Relaxed point defects in Sc2Ti3O9 (C2/c)

Each is one defect in a periodic cell, named by the atoms that it adds and removes. Nearby atoms may have rearranged, and its site needn't be the most stable one. Unless it was free, the lattice is the bulk crystal's, which may come from another functional.

Sc in place of one O atom (O71Sc17Ti24, charge +3), loosely relaxed in r2SCAN:
112
Lattice="-6.7225 -2.5204 -7.0915 8.6938 -7.5611 0.16 -1.9713 -10.0815 6.9315" pbc="T T T"
Ti 1.894 -10.172 -6.803
O 1.441 -11.036 -5.186
O -3.38 -6.639 -4.838
Sc -6.114 -5.073 -4.364
O 0.492 -8.453 -4.266
Ti -2.552 -10.126 -4.185
Sc 2.618 -7.636 -4.182
O -4.344 -9.202 -4.111
Ti -2.543 -4.92 -4.131
O -4.394 -4.157 -4.062
O -0.83 -5.718 -3.698
O -0.842 -10.826 -3.65
O -5.833 -6.919 -3.527
Ti 0.945 -10.079 -3.351
Ti -3.821 -7.588 -3.287
O 2.815 -9.438 -3.221
O -2.231 -8.514 -3.08
O -2.32 -3.416 -3.03
Ti 4.534 -10.163 -2.831
O -7.184 -9.152 -2.739
Sc -0.573 -7.497 -2.713
Sc -0.606 -12.599 -2.645
O 1.488 -11.771 -2.598
O 1.502 -6.698 -2.624
O -3.278 -10.981 -2.306
O -3.263 -5.966 -2.308
O 5.404 -8.48 -2.163
O 0.608 -14.239 -1.678
O 0.497 -9.178 -1.71
Sc -6.192 -7.584 -1.695
O 0.504 -4.115 -1.735
O -4.42 -8.462 -1.359
O -4.504 -13.508 -1.317
O 4.202 -11.051 -1.159
O 4.223 -5.961 -1.16
Sc -7.22 -10.257 -0.875
O -0.523 -16.802 -0.796
O -0.484 -11.736 -0.785
O -0.496 -6.699 -0.833
O -0.524 -1.672 -0.821
Ti -3.591 -15.168 -0.665
Ti -3.611 -10.109 -0.673
Sc 1.615 -7.544 -0.724
Ti -3.567 -5.081 -0.68
Sc 1.621 -2.429 -0.736
Sc 1.59 -12.443 -0.628
O -5.406 -10.947 -0.569
Ti 5.121 -7.641 -0.474
O 3.214 -13.612 -0.391
O 3.313 -8.479 -0.426
O -1.851 -14.367 -0.291
O -1.859 -4.386 -0.259
O -1.839 -9.397 -0.222
O 6.842 -6.89 -0.059
Ti 0.064 -5.005 -0.129
Ti -0.124 -15.103 0.036
O -6.885 -13.241 0.068
Ti -0.061 -10.064 0.08
O 1.843 -5.719 0.207
O 1.826 -10.696 0.295
O -3.29 -16.717 0.394
O -3.335 -11.683 0.406
Ti -5.117 -12.522 0.489
O -3.298 -6.626 0.464
Ti 3.623 -5.024 0.503
Ti 3.575 -10.036 0.643
O 5.393 -9.182 0.58
Sc -1.594 -7.604 0.732
Sc -1.638 -17.723 0.778
Sc -1.649 -12.595 0.78
O 0.477 -3.397 0.829
O 0.453 -18.546 0.88
Ti 3.763 -15.092 0.946
O 0.516 -13.498 0.872
Sc 7.058 -10.169 0.889
O 0.488 -8.408 0.858
O -4.222 -14.17 1.163
O -4.19 -9.195 1.201
O 4.425 -11.697 1.322
O 4.486 -6.661 1.306
O -0.442 -16.041 1.736
O -0.518 -10.98 1.745
O -0.508 -5.984 1.694
O -5.476 -11.684 2.155
O 3.264 -9.178 2.305
O 3.196 -14.142 2.401
O -1.495 -13.471 2.637
Sc 0.602 -12.622 2.742
O -1.494 -8.381 2.664
Sc 0.648 -7.598 2.74
O 7.15 -10.953 2.793
Ti -4.578 -10.09 2.894
O 2.313 -16.67 2.964
Ti 4.041 -12.453 3.003
O 2.293 -11.652 3.061
O -2.84 -10.774 3.236
Ti -1.156 -5.114 3.169
Ti -0.95 -15.137 3.418
O 5.817 -13.313 3.382
Ti -1.015 -10.038 3.511
O 0.831 -14.419 3.718
O 0.829 -9.368 3.725
O 4.363 -16.05 4.075
Ti 2.568 -15.16 4.104
O 4.386 -10.962 4.085
Sc -2.582 -12.561 4.212
Ti 2.562 -10.093 4.173
O -0.504 -11.718 4.307
Sc 6.029 -15.098 4.418
O 3.463 -13.509 4.809
O -1.546 -9.182 5.18
O 1.326 -13.505 6.494

Sc in place of one O atom (O71Sc17Ti24, charge +5), loosely relaxed in r2SCAN:
112
Lattice="-6.7225 -2.5204 -7.0915 8.6938 -7.5611 0.16 -1.9713 -10.0815 6.9315" pbc="T T T"
Ti 1.812 -10.176 -6.786
O 1.43 -11.045 -5.165
O -3.354 -6.629 -4.838
O 0.49 -8.459 -4.278
Sc -6.115 -5.062 -4.342
Sc 2.615 -7.666 -4.215
Ti -2.533 -4.893 -4.158
Ti -2.578 -10.097 -4.139
O -4.394 -4.154 -4.08
O -4.361 -9.173 -4.012
O -0.829 -5.71 -3.703
O -0.861 -10.814 -3.643
O -5.799 -6.899 -3.455
Ti 0.943 -10.082 -3.354
Ti -3.793 -7.518 -3.298
O 2.801 -9.448 -3.229
O -2.239 -8.499 -3.027
O -2.334 -3.422 -3.023
Ti 4.528 -10.154 -2.854
Sc -0.627 -12.575 -2.651
O -7.157 -9.198 -2.717
Sc -0.562 -7.484 -2.715
O 1.514 -6.699 -2.658
O 1.466 -11.783 -2.583
O -3.286 -10.988 -2.285
O -3.277 -5.96 -2.268
O 5.411 -8.498 -2.157
O 0.505 -9.175 -1.708
Sc -6.201 -7.64 -1.744
O 0.547 -4.109 -1.728
O 0.611 -14.302 -1.636
O -4.537 -13.499 -1.326
O 4.186 -11.047 -1.169
O -4.457 -8.434 -1.171
O 4.201 -5.982 -1.169
Sc -7.217 -10.556 -1.053
O -0.402 -16.771 -0.808
O -0.482 -11.754 -0.776
O -0.45 -6.675 -0.836
O -0.533 -1.681 -0.797
Ti -3.712 -15.187 -0.714
Sc 1.641 -7.517 -0.75
Ti -3.49 -4.951 -0.694
Sc 1.615 -2.372 -0.73
Sc 1.58 -12.489 -0.618
Ti -3.568 -10.116 -0.647
O -5.394 -10.866 -0.486
Ti 5.098 -7.669 -0.499
O 3.309 -8.498 -0.426
O -1.939 -14.317 -0.277
O 3.133 -13.749 -0.295
O -1.817 -4.317 -0.308
O -1.813 -9.406 -0.22
Ti 0.13 -4.978 -0.12
Ti -0.337 -15.039 -0.024
O -6.902 -13.133 0.003
Ti -0.004 -10.068 0.026
O 6.803 -6.888 -0.024
O 1.863 -5.716 0.227
O 1.826 -10.731 0.286
O -3.287 -16.716 0.354
O -3.352 -11.669 0.421
Ti -5.138 -12.504 0.508
O -3.138 -6.508 0.505
Ti 3.667 -5.065 0.491
O 5.373 -9.192 0.603
Ti 3.564 -10.026 0.673
Sc -1.481 -7.624 0.72
O 0.442 -18.533 0.824
Sc -1.628 -17.707 0.776
Sc -1.664 -12.53 0.823
Ti 4.047 -14.986 0.891
O 0.479 -13.552 0.86
Sc 7.054 -10.157 0.926
O 0.528 -8.42 0.85
O 0.498 -3.38 0.853
O -4.249 -14.155 1.146
O 4.429 -11.709 1.296
O -4.111 -9.131 1.261
O 4.446 -6.653 1.33
O -0.465 -16.029 1.689
O -0.495 -10.978 1.746
O -0.471 -5.979 1.711
O -5.495 -11.682 2.17
O 3.207 -9.147 2.322
O 3.306 -14.206 2.384
O -1.5 -13.47 2.639
Sc 0.589 -12.636 2.743
O -1.486 -8.377 2.658
Sc 0.689 -7.63 2.744
O 7.156 -10.974 2.818
O 2.308 -16.692 2.926
Ti -4.578 -10.082 2.88
Ti 4.015 -12.45 3.01
O 2.286 -11.651 3.03
O -2.846 -10.829 3.187
Ti -1.178 -5.138 3.157
Ti -0.95 -15.146 3.389
O 5.816 -13.317 3.392
Ti -1.058 -10.084 3.432
O 0.851 -14.437 3.672
O 0.79 -9.346 3.828
O 4.345 -16.092 4.121
Ti 2.562 -15.19 4.056
O 4.378 -10.965 4.081
Sc -2.587 -12.588 4.24
Ti 2.546 -10.086 4.164
O -0.512 -11.72 4.297
Sc 5.999 -15.114 4.391
O 3.436 -13.504 4.777
O -1.69 -9.27 5.119
O 1.297 -13.504 6.482

Sc in place of one O atom (O71Sc17Ti24, charge +4, atomic moments summing to 0.6 μB), loosely relaxed in r2SCAN:
112
Lattice="-6.7225 -2.5204 -7.0915 8.6938 -7.5611 0.16 -1.9713 -10.0815 6.9315" pbc="T T T"
Ti 1.861 -10.175 -6.787
O 1.436 -11.042 -5.177
O -3.371 -6.64 -4.834
Sc -6.114 -5.073 -4.354
O 0.487 -8.457 -4.269
Ti -2.556 -10.121 -4.166
Sc 2.606 -7.643 -4.193
O -4.347 -9.191 -4.08
Ti -2.54 -4.91 -4.14
O -4.395 -4.158 -4.065
O -0.829 -5.713 -3.702
O -0.847 -10.824 -3.647
O -5.817 -6.912 -3.493
Ti 0.947 -10.077 -3.345
Ti -3.812 -7.569 -3.283
O 2.81 -9.441 -3.226
O -2.233 -8.512 -3.056
O -2.323 -3.416 -3.033
Ti 4.532 -10.158 -2.846
O -7.171 -9.164 -2.729
Sc -0.57 -7.489 -2.714
Sc -0.61 -12.59 -2.647
O 1.481 -11.777 -2.59
O 1.502 -6.695 -2.638
O -3.28 -10.984 -2.302
O -3.258 -5.963 -2.295
O 5.412 -8.488 -2.163
O 0.605 -14.268 -1.654
O 0.502 -9.176 -1.709
Sc -6.195 -7.602 -1.71
O 0.518 -4.111 -1.736
O -4.521 -13.508 -1.323
O -4.421 -8.444 -1.297
O 4.201 -11.047 -1.164
O 4.214 -5.969 -1.16
Sc -7.228 -10.361 -0.936
O -0.488 -16.783 -0.806
O -0.48 -11.744 -0.78
O -0.478 -6.691 -0.833
O -0.527 -1.673 -0.812
Ti -3.664 -15.19 -0.687
Ti -3.591 -10.112 -0.666
Sc 1.627 -7.53 -0.735
Ti -3.544 -5.032 -0.696
Sc 1.614 -2.407 -0.733
Sc 1.591 -12.461 -0.622
O -5.4 -10.917 -0.545
Ti 5.116 -7.646 -0.485
O 3.21 -13.647 -0.369
O 3.314 -8.484 -0.429
O -1.892 -14.348 -0.267
O -1.847 -4.362 -0.279
O -1.826 -9.406 -0.218
O 6.829 -6.886 -0.051
Ti 0.08 -4.992 -0.129
Ti -0.246 -15.07 0.004
O -6.894 -13.205 0.053
Ti -0.032 -10.068 0.06
O 1.847 -5.717 0.216
O 1.829 -10.709 0.29
O -3.296 -16.718 0.382
O -3.344 -11.678 0.41
Ti -5.127 -12.518 0.494
O -3.232 -6.579 0.489
Ti 3.629 -5.049 0.516
O 5.388 -9.182 0.586
Ti 3.577 -10.027 0.651
Sc -1.546 -7.617 0.726
Sc -1.642 -17.719 0.781
Sc -1.656 -12.557 0.802
O 0.482 -3.392 0.837
O 0.443 -18.537 0.862
Ti 3.891 -15.044 0.919
O 0.508 -13.524 0.865
Sc 7.055 -10.167 0.904
O 0.506 -8.412 0.853
O -4.241 -14.166 1.156
O -4.169 -9.169 1.218
O 4.43 -11.697 1.315
O 4.473 -6.658 1.314
O -0.461 -16.034 1.713
O -0.504 -10.978 1.745
O -0.493 -5.981 1.699
O -5.482 -11.686 2.158
O 3.25 -9.169 2.31
O 3.244 -14.173 2.386
O -1.495 -13.466 2.638
Sc 0.599 -12.632 2.741
O -1.488 -8.377 2.662
Sc 0.665 -7.609 2.741
O 7.155 -10.964 2.807
Ti -4.582 -10.092 2.893
O 2.306 -16.69 2.961
Ti 4.032 -12.449 3.003
O 2.294 -11.655 3.047
O -2.838 -10.786 3.215
Ti -1.166 -5.128 3.163
Ti -0.956 -15.134 3.411
O 5.818 -13.317 3.388
Ti -1.021 -10.055 3.48
O 0.84 -14.429 3.697
O 0.822 -9.366 3.749
O 4.355 -16.066 4.091
Ti 2.56 -15.182 4.09
O 4.385 -10.966 4.09
Sc -2.586 -12.562 4.221
Ti 2.56 -10.092 4.17
O -0.506 -11.717 4.304
Sc 6.018 -15.111 4.4
O 3.447 -13.511 4.796
O -1.585 -9.206 5.159
O 1.31 -13.509 6.491

Ti in place of one O atom (O71Sc16Ti25, charge +2), loosely relaxed in r2SCAN:
112
Lattice="-6.7225 -2.5204 -7.0915 8.6938 -7.5611 0.16 -1.9713 -10.0815 6.9315" pbc="T T T"
Ti 1.902 -10.164 -6.819
O 1.449 -11.023 -5.192
O -3.383 -6.641 -4.821
Sc -6.123 -5.043 -4.366
O 0.479 -8.437 -4.262
Sc 2.608 -7.633 -4.169
Ti -2.564 -10.052 -4.141
O -4.362 -9.195 -4.097
Ti -2.554 -4.954 -4.134
O -4.397 -4.148 -4.078
O -0.845 -10.806 -3.659
O -0.828 -5.709 -3.703
O -5.848 -6.902 -3.49
Ti 0.933 -10.055 -3.348
O 2.809 -9.434 -3.221
Ti -3.974 -7.572 -3.15
O -2.255 -8.51 -3.062
O -2.325 -3.421 -3.031
Ti 4.541 -10.167 -2.83
Sc -0.63 -12.575 -2.671
O -7.122 -9.15 -2.68
Sc -0.619 -7.485 -2.706
O 1.475 -11.756 -2.605
O 1.497 -6.697 -2.616
O -3.264 -11.001 -2.305
O -3.247 -5.945 -2.315
O 5.403 -8.483 -2.161
O 0.603 -14.24 -1.708
O 0.477 -9.165 -1.711
O 0.51 -4.123 -1.723
Ti -6.265 -7.586 -1.648
O -4.5 -8.467 -1.36
O -4.476 -13.515 -1.334
O 4.185 -11.049 -1.18
O 4.24 -5.961 -1.17
Sc -7.199 -10.241 -0.854
O -0.518 -16.814 -0.797
O -0.494 -11.727 -0.793
O -0.504 -6.685 -0.819
O -0.512 -1.672 -0.825
Ti -3.58 -15.162 -0.685
Ti -3.601 -10.135 -0.665
Sc 1.605 -7.553 -0.728
Ti -3.53 -5.043 -0.677
Sc 1.63 -2.443 -0.739
Sc 1.574 -12.407 -0.644
O -5.396 -10.961 -0.571
O 3.134 -13.659 -0.501
Ti 5.102 -7.621 -0.484
O 3.308 -8.469 -0.422
O -1.832 -14.39 -0.312
O -1.861 -4.365 -0.262
O -1.856 -9.358 -0.204
O 6.848 -6.897 -0.052
Ti 0.103 -5.024 -0.069
Ti -0.074 -15.127 0.029
O -6.869 -13.25 0.064
Ti -0.088 -10.053 0.098
O 1.849 -5.724 0.207
O 1.811 -10.673 0.287
O -3.278 -16.719 0.39
O -3.312 -11.689 0.4
O -3.329 -6.641 0.381
Ti -5.109 -12.543 0.491
O 5.385 -9.192 0.569
Ti 3.638 -4.987 0.596
Ti 3.573 -10.021 0.668
Sc -1.629 -17.72 0.778
Ti 3.729 -15.147 0.83
Sc -1.638 -12.637 0.763
Sc -1.604 -7.551 0.767
O 0.495 -3.388 0.842
O 0.461 -18.549 0.89
O 0.525 -13.495 0.858
Sc 7.063 -10.147 0.889
O 0.478 -8.4 0.86
O -4.21 -14.176 1.156
O -4.203 -9.216 1.199
O 4.399 -11.731 1.275
O 4.485 -6.649 1.303
O -0.433 -16.043 1.737
O -0.529 -10.983 1.74
O -0.487 -5.963 1.719
O -5.457 -11.693 2.144
O 3.228 -14.19 2.349
O 3.269 -9.176 2.308
O -1.487 -13.474 2.637
Sc 0.605 -12.625 2.735
O -1.481 -8.37 2.686
Sc 0.648 -7.6 2.748
O 7.142 -10.925 2.784
Ti -4.573 -10.091 2.891
O 2.314 -16.695 2.97
Ti 4.069 -12.523 2.974
O 2.306 -11.681 3.037
O -2.83 -10.778 3.252
Ti -1.09 -5.053 3.262
Ti -0.943 -15.135 3.443
O 5.843 -13.316 3.362
Ti -1.009 -10.044 3.529
O 0.843 -14.422 3.706
O 0.84 -9.391 3.707
O 4.399 -10.992 4.047
O 4.383 -16.057 4.073
Ti 2.584 -15.173 4.105
Ti 2.592 -10.114 4.128
Sc -2.581 -12.582 4.213
O -0.492 -11.723 4.307
Sc 6.033 -15.08 4.408
O 3.474 -13.522 4.783
O -1.527 -9.179 5.193
O 1.341 -13.501 6.494

Ti in place of one O atom (O71Sc16Ti25, charge +4), loosely relaxed in r2SCAN:
112
Lattice="-6.7225 -2.5204 -7.0915 8.6938 -7.5611 0.16 -1.9713 -10.0815 6.9315" pbc="T T T"
Ti 1.969 -10.087 -6.845
O 1.511 -10.965 -5.202
O -3.427 -6.637 -4.808
Sc -6.07 -5.059 -4.353
O 0.514 -8.413 -4.296
Sc 2.589 -7.757 -4.155
Ti -2.597 -10.019 -4.137
O -4.379 -9.177 -4.081
Ti -2.566 -4.974 -4.128
O -4.367 -4.095 -4.142
O -0.841 -10.785 -3.721
O -0.826 -5.694 -3.711
Ti 0.905 -10.075 -3.391
O -5.847 -6.854 -3.371
O 2.812 -9.476 -3.196
O -2.284 -8.472 -3.085
Ti -4.078 -7.584 -3.047
O -2.335 -3.438 -2.981
Ti 4.535 -10.182 -2.836
O -7.218 -9.203 -2.83
Sc -0.638 -12.585 -2.75
Sc -0.617 -7.489 -2.722
O 1.479 -11.741 -2.629
O 1.534 -6.676 -2.641
O -3.194 -11.049 -2.355
O -3.293 -5.921 -2.353
O 5.381 -8.442 -2.199
O 0.519 -14.159 -1.787
O 0.476 -9.158 -1.748
O 0.566 -4.102 -1.723
O -4.455 -13.526 -1.379
O -4.373 -8.483 -1.373
O 4.111 -11.144 -1.237
O 4.238 -5.986 -1.143
Sc -7.083 -10.072 -0.966
O -0.528 -16.787 -0.879
O -0.429 -11.778 -0.811
Sc 1.629 -7.546 -0.77
O -0.49 -6.641 -0.844
O -0.47 -1.625 -0.819
Sc 1.565 -12.444 -0.745
Ti -3.518 -10.201 -0.747
Ti -3.349 -4.908 -0.717
Sc 1.662 -2.425 -0.736
Ti -3.615 -15.133 -0.629
O -5.351 -10.949 -0.623
O 3.315 -8.501 -0.445
Ti 5.127 -7.642 -0.44
Ti -0.085 -15.094 -0.277
O -1.828 -14.385 -0.305
O -1.834 -9.347 -0.258
O -1.734 -4.264 -0.262
O -6.832 -13.216 0.038
O 6.857 -6.879 -0.049
Ti 0.17 -5.006 -0.033
O 1.955 -15.726 0.06
Ti -0.075 -10.039 0.063
O 1.804 -10.738 0.242
O -3.395 -6.568 0.206
O 1.887 -5.743 0.223
O -3.274 -16.715 0.413
O -3.285 -11.696 0.377
Ti -4.868 -7.795 0.411
Ti -5.112 -12.509 0.471
O 5.397 -9.245 0.519
Ti 3.544 -10.031 0.645
Ti 3.642 -4.985 0.648
Sc -1.587 -17.684 0.745
Sc -1.622 -7.5 0.702
O 0.519 -18.463 0.813
Sc -1.628 -12.637 0.762
O 0.478 -8.398 0.809
O 0.579 -3.358 0.842
O 0.644 -13.51 0.898
Sc 7.148 -10.053 0.934
O -4.208 -14.176 1.12
O 4.403 -11.77 1.163
O -4.144 -9.217 1.191
O 4.48 -6.663 1.292
O -0.357 -15.986 1.72
O -0.562 -10.961 1.7
O -0.458 -5.926 1.704
Ti 1.478 -15.089 1.87
O 3.235 -14.209 2.114
O -5.469 -11.644 2.119
O 3.249 -9.165 2.266
O -1.477 -13.436 2.635
O -1.519 -8.397 2.59
Sc 0.644 -7.594 2.694
Sc 0.522 -12.407 2.763
O 7.23 -10.932 2.774
O 2.192 -16.588 2.884
Ti 4.146 -12.558 2.886
Ti -4.542 -10.136 2.938
O 2.34 -11.714 2.979
O 5.883 -13.286 3.285
O -2.855 -10.784 3.254
Ti -0.935 -5.054 3.355
Ti -0.977 -15.109 3.461
Ti -1.025 -9.965 3.547
O 0.924 -14.316 3.632
O 0.84 -9.418 3.644
O 4.416 -11.005 3.931
O 4.346 -16.03 4.024
Ti 2.612 -10.168 4.054
Ti 2.668 -15.094 4.294
Sc 6.055 -15.041 4.31
Sc -2.574 -12.587 4.251
O -0.522 -11.667 4.327
O 3.548 -13.501 4.754
O -1.51 -9.12 5.163
O 1.372 -13.538 6.435

Ti in place of one O atom (O71Sc16Ti25, charge +6), loosely relaxed in r2SCAN:
112
Lattice="-6.7225 -2.5204 -7.0915 8.6938 -7.5611 0.16 -1.9713 -10.0815 6.9315" pbc="T T T"
Ti 1.843 -10.155 -6.807
O 1.437 -11.025 -5.169
O -3.32 -6.628 -4.845
Sc -6.115 -4.997 -4.363
O 0.492 -8.446 -4.262
Ti -2.582 -10.101 -4.165
Sc 2.609 -7.652 -4.201
Ti -2.514 -4.888 -4.158
O -4.371 -4.157 -4.085
O -4.342 -9.152 -4.048
O -0.858 -10.798 -3.672
O -0.821 -5.714 -3.693
O -5.74 -6.842 -3.407
Ti 0.944 -10.059 -3.35
Ti -3.734 -7.518 -3.308
O 2.805 -9.457 -3.234
O -2.223 -8.519 -3.009
O -2.326 -3.433 -2.994
Ti 4.538 -10.157 -2.846
Sc -0.658 -12.52 -2.675
O -7.072 -9.098 -2.668
Sc -0.562 -7.476 -2.684
O 1.448 -11.783 -2.59
O 1.512 -6.695 -2.637
O -3.273 -10.993 -2.289
O -3.265 -5.981 -2.254
O 5.412 -8.499 -2.165
Ti -6.165 -7.559 -1.851
O 0.701 -14.366 -1.65
O 0.501 -9.169 -1.698
O 0.541 -4.105 -1.717
O -4.522 -13.503 -1.331
O 4.169 -11.068 -1.176
O -4.66 -8.482 -1.24
O 4.195 -5.992 -1.178
Sc -7.2 -10.449 -1.004
O -0.408 -16.777 -0.808
O -0.491 -11.749 -0.782
O -0.46 -6.668 -0.803
O -0.519 -1.671 -0.797
Ti -3.69 -15.189 -0.733
Sc 1.642 -7.52 -0.732
Ti -3.445 -4.933 -0.692
Sc 1.619 -2.393 -0.732
Sc 1.549 -12.458 -0.625
Ti -3.577 -10.164 -0.625
O -5.39 -10.927 -0.498
Ti 5.109 -7.672 -0.487
O 3.314 -8.505 -0.434
O -1.903 -14.34 -0.298
O 2.981 -13.873 -0.335
O -1.801 -4.311 -0.278
O -1.838 -9.376 -0.215
Ti 0.147 -4.986 -0.092
Ti -0.308 -15.066 0.006
Ti -0.038 -10.047 0.035
O 6.825 -6.884 -0.043
O -6.887 -13.19 0.055
O 1.87 -5.716 0.24
O -3.274 -16.722 0.333
O 1.811 -10.715 0.287
O -3.332 -11.672 0.414
O -3.221 -6.558 0.433
Ti -5.151 -12.544 0.506
Ti 3.684 -5.058 0.48
O 5.379 -9.208 0.583
Ti 3.556 -10.039 0.653
O 0.462 -18.529 0.841
Sc -1.627 -17.711 0.79
O 0.459 -13.533 0.848
Sc -1.652 -12.562 0.819
Sc -1.52 -7.594 0.756
Ti 3.965 -15.032 0.891
Sc 7.073 -10.131 0.932
O 0.504 -8.414 0.862
O 0.505 -3.376 0.871
O -4.203 -14.156 1.148
O -4.137 -9.152 1.223
O 4.4 -11.754 1.257
O 4.473 -6.657 1.313
O -0.463 -16.023 1.697
O -0.51 -10.968 1.749
O -0.476 -5.955 1.744
O -5.471 -11.7 2.17
O 3.228 -9.155 2.312
O 3.269 -14.211 2.358
O -1.501 -13.464 2.652
Sc 0.582 -12.64 2.742
O -1.469 -8.338 2.704
Sc 0.697 -7.602 2.741
O 7.141 -10.973 2.829
O 2.308 -16.693 2.904
Ti -4.582 -10.106 2.884
Ti 3.988 -12.458 2.993
O 2.28 -11.65 3.019
O -2.837 -10.783 3.21
Ti 7.434 -12.698 3.339
Ti -0.961 -15.134 3.433
O 5.784 -13.367 3.378
Ti -1.018 -10.071 3.443
O 0.844 -14.434 3.678
O 0.815 -9.342 3.788
O 4.327 -16.096 4.108
Ti 2.548 -15.202 4.056
O 4.382 -10.981 4.063
Sc -2.59 -12.558 4.237
Ti 2.555 -10.081 4.158
O -0.503 -11.708 4.301
Sc 5.975 -15.159 4.424
O 3.43 -13.513 4.754
O -1.612 -9.233 5.162
O 1.314 -13.505 6.478

Ti in place of one O atom (O71Sc16Ti25, charge +3, atomic moments summing to 0.9 μB), loosely relaxed in r2SCAN:
112
Lattice="-6.7225 -2.5204 -7.0915 8.6938 -7.5611 0.16 -1.9713 -10.0815 6.9315" pbc="T T T"
Ti 1.904 -10.16 -6.815
O 1.449 -11.026 -5.196
O -3.387 -6.64 -4.823
Sc -6.122 -5.044 -4.369
O 0.484 -8.439 -4.268
Ti -2.562 -10.072 -4.151
Sc 2.612 -7.635 -4.176
O -4.36 -9.19 -4.107
Ti -2.547 -4.94 -4.132
O -4.394 -4.154 -4.074
O -0.847 -10.809 -3.659
O -0.826 -5.712 -3.705
O -5.871 -6.904 -3.485
Ti 0.937 -10.055 -3.346
O 2.811 -9.438 -3.223
Ti -3.923 -7.575 -3.194
O -2.256 -8.511 -3.052
O -2.325 -3.423 -3.025
Ti 4.535 -10.172 -2.828
Sc -0.621 -12.574 -2.669
O -7.126 -9.123 -2.698
Sc -0.607 -7.488 -2.708
O 1.475 -11.761 -2.608
O 1.499 -6.696 -2.623
O -3.272 -10.993 -2.3
O -3.254 -5.955 -2.304
O 5.403 -8.485 -2.161
O 0.644 -14.248 -1.7
O 0.481 -9.167 -1.716
Ti -6.205 -7.569 -1.672
O 0.512 -4.12 -1.731
O -4.533 -8.481 -1.358
O -4.481 -13.513 -1.327
O 4.18 -11.065 -1.175
O 4.233 -5.965 -1.161
Sc -7.194 -10.235 -0.872
O -0.51 -16.805 -0.804
O -0.487 -11.733 -0.794
O -0.502 -6.686 -0.823
O -0.509 -1.668 -0.829
Ti -3.587 -15.168 -0.684
Sc 1.609 -7.553 -0.732
Ti -3.522 -5.042 -0.674
Sc 1.63 -2.438 -0.741
Sc 1.578 -12.413 -0.645
O -5.4 -10.965 -0.557
Ti -3.6 -10.154 -0.65
O 3.132 -13.685 -0.467
Ti 5.111 -7.629 -0.478
O 3.311 -8.474 -0.424
O -1.824 -14.388 -0.314
O -1.857 -4.366 -0.263
O -1.856 -9.372 -0.212
O 6.849 -6.894 -0.055
Ti 0.105 -5.018 -0.094
Ti -0.088 -15.116 0.018
O -6.869 -13.254 0.07
Ti -0.079 -10.059 0.099
O 1.848 -5.723 0.205
O 1.812 -10.677 0.289
O -3.281 -16.718 0.391
O -3.314 -11.691 0.403
O -3.332 -6.641 0.409
Ti -5.124 -12.546 0.501
O 5.386 -9.196 0.571
Ti 3.637 -4.999 0.578
Ti 3.571 -10.021 0.663
Sc -1.626 -17.718 0.774
Sc -1.637 -12.632 0.766
Sc -1.602 -7.575 0.752
O 0.492 -3.392 0.837
O 0.468 -18.542 0.879
Ti 3.742 -15.131 0.895
O 0.52 -13.494 0.857
Sc 7.072 -10.141 0.884
O 0.478 -8.401 0.856
O -4.203 -14.174 1.161
O -4.198 -9.206 1.204
O 4.397 -11.731 1.282
O 4.489 -6.65 1.309
O -0.423 -16.037 1.726
O -0.527 -10.982 1.739
O -0.498 -5.964 1.708
O -5.46 -11.694 2.153
O 3.266 -9.172 2.309
O 3.215 -14.173 2.37
O -1.486 -13.472 2.636
Sc 0.601 -12.624 2.736
O -1.481 -8.365 2.682
Sc 0.649 -7.602 2.743
O 7.139 -10.941 2.781
Ti -4.579 -10.097 2.906
O 2.315 -16.686 2.964
Ti 4.046 -12.486 2.985
O 2.299 -11.668 3.046
O -2.832 -10.77 3.248
Ti -1.135 -5.082 3.21
Ti -0.946 -15.136 3.437
O 5.832 -13.316 3.372
Ti -1.011 -10.041 3.523
O 0.84 -14.421 3.709
O 0.839 -9.38 3.715
O 4.37 -16.057 4.08
Ti 2.572 -15.175 4.115
O 4.395 -10.977 4.056
Ti 2.577 -10.102 4.148
Sc -2.581 -12.571 4.209
O -0.495 -11.719 4.305
Sc 6.026 -15.095 4.412
O 3.47 -13.518 4.789
O -1.525 -9.171 5.186
O 1.341 -13.503 6.494
